Fe2Mg2OTe3 (P-4m2)

This crystal was modelled from Fe2Zn2OTe3 (P-4m2; itself a constructed crystal) by replacing Zn by Mg.

How was it computed?
VASP relaxed the cell in PBEsol, with PBE PAW potentials (O, Mg, Fe, Te), a 520 eV cutoff, Gaussian smearing of 0.1 eV. That geometry also served for r2SCAN (GPAW) and the hybrid HSE12s (VASP).

Computing times, on virtual CPUs of a shared Intel Xeon server
Method | k-points | One run
PBEsol (VASP) | 10×10×3 | not given
r2SCAN (GPAW) | 10×10×3 | 23 min on 8 CPUs
HSE12s (VASP) | 5×5×2 | not given
PBEsol+DMFT (w2dynamics) | 8×8×4 | not given
One run is the wall time to compute the 8-atom cell from scratch, at fixed geometry with those k-points, plus any analysis of its bands, orbitals and charges, which differs between methods. DMFT's k-points and times are for primitive cells, which can have fewer atoms, and one run covers its bands and all the iterations of its loop.

HSE12s is a refit of the screened hybrid HSE06, with more exact exchange of half the range. The density of states is a broadened average over interpolated bands, and can be 20% or more from the value at the Fermi level itself. The spins were started parallel, and another order may lie lower.

Where are the atoms?
The crystal is tetragonal (P-4m2). Its primitive cell in fractional coordinates:
a, b, c = 4.004, 4.004, 11.067 Å; α, β, γ = 90°, 90°, 90°
O 0 0 0
Fe 0 0.5 0.64
Fe 0.5 0 0.36
Mg 0 0.5 0.0438
Mg 0.5 0 0.9562
Te 0 0 0.5
Te 0.5 0.5 0.2203
Te 0.5 0.5 0.7797

What does the calculation predict?
Method | Formation energy (eV/atom) | Spin moment per atom (μB) | Volume per atom (Å³) | Density of states at E_F (states/eV per atom)
PBEsol | −0.519 | 0.80 | 22.17 | 1.14
r2SCAN | n/a | 0.89 | n/a | 0.46
HSE12s | n/a | 1.00 | n/a | n/a

It has no band gap in PBEsol, and the states at the Fermi level are mainly Fe d. The hybrid HSE06 in the program VASP has no result, as it failed a test of convergence. The machine-learned potential PET-OMat-S has no result, as it relaxes the parent to another structure. Dynamical mean-field theory (PBEsol+DMFT in w2dynamics; U = 7.2 eV and J = 0.82 eV on Fe d; a static U of 8 eV on O p and 2 eV on Te p) describes the paramagnet at 600 K. Such results depend on U and J, and some true Mott insulators stay metals. The paramagnet is a bad metal, in which d electrons of Fe scatter too strongly to form quasiparticles, so it has no mass enhancement. It has unscreened d moments of up to 2.7 μB.